Relaxed structures from a DFT study of O on N's site at the top of the slip by 1/2[1-10] on (110) in TiN (Fm-3m)

They can include metastable forms and reference structures, such as a clean host or a free molecule. Learned potentials proposed many of the starting structures, and made any amorphous part.

A guest at one site (N59OTi60), relaxed in r2SCAN with the slip held:
120
Lattice="5.9855 -4.2324 0 5.9855 4.2324 0 0 -2.1162 22.8036" pbc="T T T"
Ti 4.489 -2.116 0.797
Ti 7.482 -2.116 0.794
N 1.496 0 0.796
N 4.489 0 0.795
N 7.482 0 0.796
N 10.475 0 0.795
Ti 4.489 2.116 0.797
Ti 7.482 2.116 0.796
Ti 5.985 -4.232 2.301
N 2.994 -2.116 2.292
N 5.985 -2.116 2.292
N 8.978 -2.116 2.292
Ti 2.993 0 2.301
Ti 5.986 -0.001 2.301
Ti 8.978 -0.001 2.301
N 5.985 2.116 2.292
Ti 4.488 -2.116 3.778
Ti 7.482 -2.116 3.777
N 1.496 0 3.786
N 4.489 0 3.786
N 7.482 0 3.786
N 10.474 0 3.786
Ti 4.491 2.116 3.778
Ti 7.482 2.116 3.775
Ti 5.986 -4.234 5.274
N 2.994 -2.116 5.285
N 5.985 -2.116 5.283
N 8.979 -2.116 5.283
Ti 2.992 -0.001 5.274
Ti 5.986 0.001 5.274
Ti 8.977 0.001 5.274
N 5.984 2.116 5.285
Ti 4.493 -2.116 6.795
Ti 7.482 -2.117 6.785
N 1.496 -0.001 6.774
N 4.489 0 6.773
N 7.482 0.001 6.773
N 10.475 0 6.773
Ti 4.485 2.116 6.795
Ti 7.482 2.117 6.78
Ti 5.986 -4.232 8.286
N 2.994 -2.116 8.291
N 5.994 -2.116 8.298
N 8.97 -2.116 8.298
Ti 2.993 0.001 8.286
Ti 5.986 0 8.286
Ti 8.978 0 8.286
N 5.984 2.116 8.291
Ti 4.49 -2.116 9.695
Ti 7.482 -2.116 9.671
N 1.496 0.012 9.725
N 4.489 0 9.711
N 7.482 -0.012 9.725
N 10.474 0 9.711
Ti 4.488 2.116 9.695
Ti 7.482 2.116 9.67
Ti 4.489 -4.233 11.705
N 1.496 -2.116 11.687
N 4.525 -2.116 11.688
O 7.482 -2.116 11.717
N 10.438 -2.116 11.688
Ti 1.496 -0.092 11.709
Ti 4.489 0 11.705
Ti 7.482 0.092 11.709
N 5.99 -4.229 13.103
Ti 3 -2.116 13.129
N 2.988 0.003 13.103
N 5.99 -0.003 13.102
N 8.974 -0.003 13.102
Ti 5.978 2.116 13.129
Ti 5.943 -2.116 13.174
Ti 9.021 -2.116 13.174
Ti 4.489 -4.233 14.612
Ti 7.482 -4.227 14.614
N 1.496 -2.116 14.632
N 4.491 -2.116 14.634
N 7.482 -2.116 14.623
N 10.473 -2.116 14.634
Ti 4.489 0 14.612
Ti 7.482 -0.005 14.614
N 5.986 -4.233 16.122
Ti 3.002 -2.116 16.123
Ti 5.994 -2.116 16.127
Ti 8.969 -2.116 16.127
N 2.992 0 16.122
N 5.986 0 16.122
N 8.978 0 16.122
Ti 5.976 2.116 16.123
Ti 4.489 -4.232 17.63
Ti 7.482 -4.235 17.63
N 1.496 -2.116 17.614
N 4.488 -2.116 17.62
N 7.482 -2.116 17.621
N 10.475 -2.116 17.62
Ti 4.489 0 17.63
Ti 7.482 0.003 17.631
N 5.985 -4.234 19.113
Ti 2.99 -2.116 19.109
Ti 5.984 -2.116 19.104
Ti 8.98 -2.116 19.104
N 2.993 -0.001 19.113
N 5.985 0.001 19.113
N 8.979 0.001 19.113
Ti 5.988 2.116 19.109
Ti 4.489 -4.232 20.609
Ti 7.482 -4.232 20.606
N 1.496 -2.117 20.61
N 4.49 -2.116 20.61
N 7.482 -2.116 20.61
N 10.474 -2.116 20.61
Ti 4.489 0 20.609
Ti 7.482 -0.001 20.606
N 5.985 -4.232 22.104
Ti 2.993 -2.116 22.103
Ti 5.985 -2.116 22.106
Ti 8.979 -2.116 22.106
N 2.993 0 22.104
N 5.985 0 22.104
N 8.978 0 22.104
Ti 5.985 2.116 22.103

A guest at one site (N59OTi60), relaxed in r2SCAN with the slip held:
120
Lattice="5.9855 -4.2324 0 5.9855 4.2324 0 0 -2.1162 22.8036" pbc="T T T"
Ti 4.49 -2.117 0.799
Ti 7.481 -2.117 0.799
N 1.496 0 0.796
N 4.489 0 0.796
N 7.482 0 0.796
N 10.475 0 0.796
Ti 4.489 2.116 0.796
Ti 7.482 2.116 0.796
Ti 5.985 -4.233 2.3
N 2.992 -2.116 2.293
N 5.985 -2.116 2.293
N 8.979 -2.116 2.293
Ti 2.993 0 2.301
Ti 5.985 0 2.3
Ti 8.978 0 2.301
N 5.985 2.116 2.294
Ti 4.489 -2.116 3.777
Ti 7.482 -2.116 3.777
N 1.496 0 3.786
N 4.489 0 3.786
N 7.482 0 3.786
N 10.475 0 3.786
Ti 4.487 2.116 3.778
Ti 7.484 2.116 3.778
Ti 5.985 -4.232 5.276
N 2.993 -2.116 5.284
N 5.985 -2.116 5.283
N 8.978 -2.116 5.284
Ti 2.992 0 5.273
Ti 5.985 -0.001 5.276
Ti 8.979 0 5.273
N 5.985 2.116 5.283
Ti 4.489 -2.117 6.787
Ti 7.482 -2.117 6.787
N 1.495 0 6.774
N 4.49 0 6.773
N 7.481 0 6.773
N 10.476 0 6.774
Ti 4.49 2.118 6.788
Ti 7.481 2.118 6.788
Ti 5.985 -4.232 8.29
N 2.993 -2.116 8.297
N 5.985 -2.115 8.295
N 8.978 -2.116 8.297
Ti 2.993 0 8.279
Ti 5.985 0 8.288
Ti 8.978 0 8.279
N 5.985 2.115 8.295
Ti 4.49 -2.108 9.694
Ti 7.481 -2.108 9.694
N 1.509 0 9.709
N 4.49 0 9.708
N 7.481 0 9.708
N 10.462 0 9.709
Ti 4.49 2.109 9.694
Ti 7.481 2.109 9.694
Ti 4.498 -4.233 11.664
Ti 7.473 -4.233 11.664
N 1.483 -2.1 11.696
N 4.502 -2.132 11.696
N 7.469 -2.132 11.696
N 10.488 -2.1 11.696
Ti 4.461 0 11.705
Ti 7.51 0 11.705
Ti 2.993 -2.116 13.119
Ti 8.978 -2.116 13.119
Ti 5.985 -2.01 13.117
N 2.983 0 13.116
N 5.985 0 13.098
N 8.988 0 13.116
Ti 5.985 2.01 13.116
O 5.985 -4.232 13.156
N 1.489 -2.107 14.623
N 4.496 -2.125 14.623
N 7.475 -2.125 14.623
N 10.482 -2.107 14.623
Ti 4.487 -0.001 14.623
Ti 7.484 -0.001 14.623
Ti 4.418 -4.232 14.669
Ti 7.553 -4.232 14.669
N 5.985 -4.233 16.11
Ti 2.993 -2.116 16.127
Ti 5.985 -2.136 16.126
Ti 8.978 -2.116 16.127
N 2.996 0 16.129
N 5.985 0 16.123
N 8.975 0 16.129
Ti 5.985 2.137 16.125
Ti 4.499 -4.233 17.635
Ti 7.472 -4.233 17.635
N 1.495 -2.115 17.622
N 4.491 -2.117 17.622
N 7.48 -2.117 17.622
N 10.476 -2.115 17.622
Ti 4.478 0 17.618
Ti 7.493 0 17.618
N 5.985 -4.233 19.116
Ti 2.993 -2.116 19.108
Ti 5.985 -2.112 19.113
Ti 8.978 -2.116 19.108
N 2.995 0 19.116
N 5.985 0 19.108
N 8.976 0 19.116
Ti 5.985 2.112 19.113
Ti 4.488 -4.232 20.606
Ti 7.483 -4.232 20.606
N 1.497 -2.117 20.61
N 4.489 -2.115 20.61
N 7.482 -2.115 20.61
N 10.474 -2.117 20.61
Ti 4.492 0 20.614
Ti 7.479 0 20.614
N 5.985 -4.233 22.105
Ti 2.993 -2.116 22.103
Ti 5.985 -2.115 22.103
Ti 8.978 -2.116 22.103
N 2.992 0 22.105
N 5.985 0 22.106
N 8.979 0 22.105
Ti 5.985 2.115 22.103

A guest at one site (N59OTi60), relaxed in r2SCAN with the slip held:
120
Lattice="5.9855 -4.2324 0 5.9855 4.2324 0 0 -2.1162 22.8036" pbc="T T T"
Ti 4.489 -2.116 0.796
Ti 7.482 -2.117 0.795
N 1.496 0 0.797
N 4.49 0 0.797
N 7.482 0 0.796
N 10.474 0 0.797
Ti 4.49 2.116 0.796
Ti 7.482 2.117 0.795
Ti 5.985 -4.233 2.302
N 2.993 -2.116 2.294
N 5.986 -2.116 2.294
N 8.978 -2.116 2.294
Ti 2.993 0 2.302
Ti 5.986 0 2.303
Ti 8.978 0 2.303
N 5.985 2.116 2.294
Ti 4.489 -2.116 3.781
Ti 7.482 -2.116 3.779
N 1.496 0 3.788
N 4.489 0 3.788
N 7.482 0 3.789
N 10.475 0 3.788
Ti 4.489 2.116 3.781
Ti 7.482 2.116 3.779
Ti 5.986 -4.232 5.278
N 2.993 -2.116 5.286
N 5.986 -2.116 5.286
N 8.978 -2.116 5.286
Ti 2.992 0 5.278
Ti 5.984 0 5.277
Ti 8.979 0 5.277
N 5.986 2.116 5.286
Ti 4.489 -2.116 6.788
Ti 7.482 -2.115 6.793
N 1.496 0 6.776
N 4.489 0 6.776
N 7.482 0 6.776
N 10.474 0 6.776
Ti 4.489 2.116 6.788
Ti 7.482 2.116 6.791
Ti 5.987 -4.23 8.287
N 2.991 -2.116 8.297
N 5.985 -2.116 8.3
N 8.978 -2.116 8.3
Ti 2.991 0.002 8.287
Ti 5.986 -0.002 8.288
Ti 8.978 -0.002 8.288
N 5.987 2.116 8.297
Ti 4.486 -2.116 9.69
Ti 7.482 -2.116 9.704
N 1.496 0 9.716
N 4.489 0 9.707
N 7.482 0 9.716
N 10.475 0 9.707
Ti 4.493 2.116 9.69
Ti 7.482 2.117 9.7
Ti 4.49 -4.232 11.704
Ti 7.482 -4.225 11.715
N 1.496 -2.116 11.687
N 4.49 -2.116 11.685
N 7.482 -2.116 11.712
N 10.474 -2.116 11.685
Ti 4.489 0 11.704
Ti 7.482 -0.009 11.716
N 5.99 -4.225 13.112
Ti 2.985 -2.116 13.117
Ti 5.926 -2.117 13.051
Ti 9.037 -2.117 13.051
N 2.988 0.007 13.112
N 5.99 -0.007 13.111
N 8.973 -0.007 13.111
Ti 5.994 2.117 13.117
Ti 7.482 -4.326 14.619
Ti 4.489 -4.232 14.609
N 1.496 -2.116 14.63
N 4.505 -2.116 14.626
O 7.482 -2.116 14.636
N 10.459 -2.116 14.626
Ti 4.489 0 14.609
Ti 7.482 0.094 14.621
N 5.992 -4.225 16.115
Ti 2.995 -2.116 16.131
N 2.986 0.007 16.115
N 5.992 -0.007 16.115
N 8.972 -0.007 16.115
Ti 5.983 2.116 16.131
Ti 5.925 -2.116 16.187
Ti 9.039 -2.116 16.187
Ti 4.488 -4.233 17.618
Ti 7.482 -4.211 17.625
N 1.496 -2.116 17.621
N 4.486 -2.116 17.626
N 7.482 -2.116 17.605
N 10.477 -2.116 17.626
Ti 4.49 0 17.618
Ti 7.482 -0.021 17.625
N 5.986 -4.232 19.114
Ti 3.007 -2.116 19.097
Ti 5.994 -2.116 19.111
Ti 8.969 -2.116 19.111
N 2.992 0.001 19.114
N 5.986 -0.001 19.114
N 8.978 -0.001 19.114
Ti 5.972 2.116 19.097
Ti 4.489 -4.232 20.612
Ti 7.482 -4.239 20.617
N 1.496 -2.116 20.604
N 4.488 -2.116 20.613
N 7.482 -2.116 20.612
N 10.475 -2.116 20.613
Ti 4.489 0 20.612
Ti 7.482 0.007 20.617
N 5.985 -4.233 22.106
Ti 2.991 -2.116 22.109
Ti 5.984 -2.116 22.104
Ti 8.98 -2.116 22.104
N 2.993 -0.001 22.106
N 5.985 0.001 22.106
N 8.979 0.001 22.106
Ti 5.987 2.116 22.109

A guest at one site (N59OTi60), relaxed in r2SCAN with the slip held:
120
Lattice="5.9855 -4.2324 0 5.9855 4.2324 0 0 -2.1162 22.8036" pbc="T T T"
Ti 4.489 -2.116 0.793
Ti 7.482 -2.1 0.796
N 1.496 0 0.798
N 4.488 0 0.805
N 7.482 0 0.784
N 10.476 0 0.805
Ti 4.489 2.116 0.793
Ti 7.482 2.1 0.795
Ti 5.974 -4.232 2.294
N 2.992 -2.117 2.296
N 5.986 -2.115 2.296
N 8.978 -2.115 2.296
Ti 3.004 0 2.294
Ti 5.995 0 2.305
Ti 8.969 0 2.305
N 5.986 2.116 2.296
Ti 4.489 -2.116 3.782
Ti 7.482 -2.12 3.786
N 1.496 0 3.783
N 4.488 0 3.791
N 7.482 0 3.791
N 10.475 0 3.791
Ti 4.489 2.116 3.782
Ti 7.482 2.12 3.786
Ti 5.989 -4.232 5.283
N 2.993 -2.115 5.287
N 5.985 -2.117 5.287
N 8.979 -2.117 5.287
Ti 2.99 0 5.283
Ti 5.983 0 5.277
Ti 8.98 0 5.277
N 5.985 2.118 5.287
Ti 4.489 -2.116 6.79
Ti 7.482 -2.114 6.79
N 1.496 0 6.777
N 4.49 0 6.777
N 7.482 0 6.777
N 10.474 0 6.777
Ti 4.489 2.116 6.79
Ti 7.482 2.114 6.789
Ti 5.986 -4.232 8.286
N 2.993 -2.117 8.301
N 5.985 -2.116 8.3
N 8.978 -2.116 8.3
Ti 2.992 0 8.286
Ti 5.985 0 8.29
Ti 8.979 0 8.29
N 5.985 2.116 8.301
Ti 4.49 -2.116 9.698
Ti 7.482 -2.116 9.697
N 1.496 0 9.713
N 4.487 0 9.713
N 7.482 0 9.713
N 10.476 0 9.713
Ti 4.488 2.117 9.698
Ti 7.482 2.117 9.697
Ti 4.49 -4.232 11.709
Ti 7.482 -4.231 11.708
N 1.496 -2.116 11.691
N 4.492 -2.116 11.692
N 7.482 -2.116 11.691
N 10.471 -2.116 11.692
Ti 4.489 0 11.709
Ti 7.482 -0.002 11.708
N 5.986 -4.233 13.106
Ti 2.993 -2.116 13.109
Ti 5.986 -2.116 13.121
Ti 8.978 -2.116 13.121
N 2.993 -0.001 13.106
N 5.986 0.001 13.105
N 8.978 0.001 13.105
Ti 5.985 2.116 13.109
Ti 4.489 -4.233 14.612
Ti 7.482 -4.244 14.608
N 1.496 -2.116 14.633
N 4.487 -2.116 14.625
N 7.482 -2.116 14.628
N 10.477 -2.116 14.625
Ti 4.489 0 14.612
Ti 7.482 0.011 14.608
N 5.986 -4.233 16.117
Ti 3.009 -2.116 16.138
Ti 5.996 -2.116 16.125
Ti 8.968 -2.116 16.125
N 2.992 0 16.117
N 5.986 0 16.118
N 8.977 0 16.118
Ti 5.969 2.116 16.138
Ti 4.489 -4.232 17.629
Ti 7.482 -4.213 17.628
N 1.496 -2.116 17.616
N 4.486 -2.116 17.608
N 7.482 -2.116 17.631
N 10.478 -2.116 17.608
Ti 4.489 0 17.629
Ti 7.482 -0.02 17.628
Ti 5.924 -2.116 19.042
Ti 9.04 -2.116 19.042
N 5.993 -4.224 19.118
Ti 3.001 -2.116 19.104
N 2.985 0.009 19.118
N 5.993 -0.009 19.118
N 8.971 -0.009 19.118
Ti 5.978 2.116 19.104
Ti 7.482 -4.337 20.609
Ti 4.489 -4.232 20.609
N 1.496 -2.116 20.608
N 4.501 -2.116 20.61
O 7.482 -2.116 20.611
N 10.462 -2.116 20.61
Ti 4.489 0 20.609
Ti 7.482 0.105 20.611
N 5.992 -4.223 22.1
Ti 2.998 -2.116 22.108
N 2.986 0.009 22.1
N 5.992 -0.009 22.1
N 8.972 -0.009 22.1
Ti 5.98 2.116 22.108
Ti 5.926 -2.116 22.163
Ti 9.038 -2.116 22.163

A guest at one site (N59OTi60), relaxed in r2SCAN with the slip held:
120
Lattice="5.9855 -4.2324 0 5.9855 4.2324 0 0 -2.1162 22.8036" pbc="T T T"
N 1.489 0.01 0.791
N 4.497 -0.01 0.791
N 7.474 -0.01 0.791
N 10.482 0.01 0.791
Ti 4.48 2.116 0.799
Ti 7.491 2.116 0.799
Ti 4.428 -2.116 0.858
Ti 7.543 -2.116 0.858
Ti 5.985 -4.216 2.301
N 2.99 -2.116 2.304
N 5.985 -2.116 2.28
N 8.981 -2.116 2.304
Ti 2.993 0 2.297
Ti 5.985 -0.017 2.3
Ti 8.978 0 2.297
N 5.985 2.116 2.295
Ti 4.5 -2.116 3.78
Ti 7.471 -2.116 3.78
N 1.496 0 3.79
N 4.49 0 3.79
N 7.481 0 3.79
N 10.475 0 3.79
Ti 4.475 2.116 3.772
Ti 7.496 2.116 3.772
Ti 5.985 -4.237 5.285
N 2.992 -2.116 5.289
N 5.985 -2.116 5.287
N 8.979 -2.116 5.289
Ti 2.993 0 5.281
Ti 5.985 0.004 5.285
Ti 8.978 0 5.281
N 5.985 2.116 5.28
Ti 4.489 -2.116 6.79
Ti 7.482 -2.116 6.79
N 1.497 -0.001 6.777
N 4.488 0.001 6.777
N 7.483 0.001 6.777
N 10.474 -0.001 6.777
Ti 4.492 2.117 6.796
Ti 7.479 2.117 6.796
Ti 5.985 -4.233 8.286
N 2.993 -2.116 8.301
N 5.985 -2.116 8.299
N 8.978 -2.116 8.301
Ti 2.993 0 8.286
Ti 5.985 0.001 8.285
Ti 8.978 0 8.286
N 5.985 2.116 8.299
Ti 4.491 -2.116 9.699
Ti 7.48 -2.116 9.699
N 1.497 0 9.714
N 4.489 -0.001 9.713
N 7.482 -0.001 9.713
N 10.474 0 9.714
Ti 4.491 2.116 9.699
Ti 7.48 2.116 9.699
Ti 4.491 -4.232 11.707
Ti 7.48 -4.232 11.707
N 1.496 -2.116 11.693
N 4.489 -2.117 11.692
N 7.482 -2.117 11.692
N 10.475 -2.116 11.693
Ti 4.491 0 11.707
Ti 7.48 0 11.707
N 5.985 -4.232 13.107
Ti 2.993 -2.116 13.12
Ti 5.985 -2.115 13.12
Ti 8.978 -2.116 13.12
N 2.993 0 13.105
N 5.985 0 13.106
N 8.978 0 13.105
Ti 5.985 2.115 13.121
Ti 4.489 -4.232 14.616
Ti 7.482 -4.232 14.616
N 1.497 -2.117 14.629
N 4.488 -2.115 14.629
N 7.483 -2.115 14.629
N 10.474 -2.117 14.629
Ti 4.492 0 14.61
Ti 7.479 0 14.61
N 5.985 -4.233 16.118
Ti 2.993 -2.116 16.125
Ti 5.985 -2.112 16.121
Ti 8.978 -2.116 16.125
N 2.993 0 16.117
N 5.985 0 16.126
N 8.978 0 16.117
Ti 5.985 2.112 16.121
Ti 4.5 -4.232 17.626
Ti 7.471 -4.232 17.626
N 1.495 -2.116 17.616
N 4.49 -2.117 17.616
N 7.481 -2.117 17.616
N 10.476 -2.116 17.616
Ti 4.475 0 17.634
Ti 7.496 0 17.634
N 5.985 -4.233 19.126
Ti 2.992 -2.116 19.109
Ti 5.985 -2.133 19.105
Ti 8.979 -2.116 19.109
N 2.996 0 19.102
N 5.985 0 19.111
N 8.975 0 19.102
Ti 5.985 2.133 19.106
Ti 4.428 -4.233 20.548
Ti 7.543 -4.233 20.548
N 1.489 -2.106 20.615
N 4.497 -2.126 20.615
N 7.474 -2.126 20.615
N 10.482 -2.106 20.615
Ti 4.48 0 20.607
Ti 7.491 0 20.607
O 5.985 -4.232 22.105
Ti 2.993 -2.116 22.105
Ti 8.978 -2.116 22.105
Ti 5.985 -2.008 22.105
N 2.98 0 22.105
N 5.985 0 22.105
N 8.991 0 22.105
Ti 5.985 2.008 22.105
